Relaxed crystal structures

Li6LaSb3 (R-3m), relaxed in HSE06:
{"group": "R-3m", "cell": {"a": 4.611, "c": 33.689}, "sites": [["La", "3a", 0, 0, 0], ["Sb", "3b", 0, 0, 0.5], ["Sb", "6c", 0, 0, 0.276], ["Li", "6c", 0, 0, 0.109], ["Li", "6c", 0, 0, 0.4147], ["Li", "6c", 0, 0, 0.1926]]}

Na6LaSb3 (R-3m), relaxed in HSE06:
{"group": "R-3m", "cell": {"a": 5.105, "c": 36.126}, "sites": [["La", "3a", 0, 0, 0], ["Sb", "3b", 0, 0, 0.5], ["Sb", "6c", 0, 0, 0.2857], ["Na", "6c", 0, 0, 0.1071], ["Na", "6c", 0, 0, 0.4061], ["Na", "6c", 0, 0, 0.1958]]}

Na6LaBi3 (R-3m), relaxed in HSE06:
{"group": "R-3m", "cell": {"a": 5.203, "c": 36.694}, "sites": [["La", "3a", 0, 0, 0], ["Bi", "3b", 0, 0, 0.5], ["Bi", "6c", 0, 0, 0.2864], ["Na", "6c", 0, 0, 0.1068], ["Na", "6c", 0, 0, 0.406], ["Na", "6c", 0, 0, 0.1959]]}

LaSc3Te6 (C2/m), relaxed in HSE06:
{"group": "C2/m", "cell": {"a": 7.239, "b": 12.54, "c": 7.809, "beta": 108.39}, "sites": [["La", "2b", 0, 0.5, 0], ["Sc", "2c", 0, 0, 0.5], ["Sc", "4h", 0, 0.6626, 0.5], ["Te", "4i", 0.2515, 0, 0.2707], ["Te", "8j", 0.2594, 0.3315, 0.2776]]}

LaBi3Te6 (C2/m), relaxed in HSE06:
{"group": "C2/m", "cell": {"a": 7.694, "b": 13.306, "c": 8, "beta": 109.07}, "sites": [["La", "2b", 0, 0.5, 0], ["Bi", "2c", 0, 0, 0.5], ["Bi", "4h", 0, 0.6601, 0.5], ["Te", "4i", 0.2533, 0, 0.2615], ["Te", "8j", 0.2505, 0.3348, 0.2594]]}

Li6LaAs3 (R-3m), relaxed in HSE06:
{"group": "R-3m", "cell": {"a": 4.325, "c": 31.716}, "sites": [["La", "3a", 0, 0, 0], ["As", "3b", 0, 0, 0.5], ["As", "6c", 0, 0, 0.2754], ["Li", "6c", 0, 0, 0.1092], ["Li", "6c", 0, 0, 0.4153], ["Li", "6c", 0, 0, 0.1925]]}

LaLu3Te6 (C2/m), relaxed in HSE06:
{"group": "C2/m", "cell": {"a": 7.476, "b": 12.943, "c": 7.859, "beta": 108.7}, "sites": [["La", "2b", 0, 0.5, 0], ["Lu", "2c", 0, 0, 0.5], ["Lu", "4h", 0, 0.6642, 0.5], ["Te", "4i", 0.2519, 0, 0.2631], ["Te", "8j", 0.2561, 0.3326, 0.2686]]}

Na6LaSb3 (R-3m), relaxed in HSE06:
{"group": "R-3m", "cell": {"a": 5.106, "c": 72.227}, "sites": [["La", "6c", 0, 0, 0.3566], ["Sb", "3a", 0, 0, 0], ["Sb", "3b", 0, 0, 0.5], ["Sb", "6c", 0, 0, 0.2863], ["Sb", "6c", 0, 0, 0.1064], ["Na", "6c", 0, 0, 0.0595], ["Na", "6c", 0, 0, 0.4101], ["Na", "6c", 0, 0, 0.2413], ["Na", "6c", 0, 0, 0.4547], ["Na", "6c", 0, 0, 0.1966], ["Na", "6c", 0, 0, 0.1517]]}

Na6LaSb3 (Immm), relaxed in HSE06:
{"group": "Immm", "cell": {"a": 5.191, "b": 16.729, "c": 6.586}, "sites": [["La", "2a", 0, 0, 0], ["Sb", "2c", 0.5, 0.5, 0], ["Sb", "4h", 0, 0.357, 0.5], ["Na", "4g", 0, 0.4066, 0], ["Na", "8l", 0, 0.189, 0.256]]}
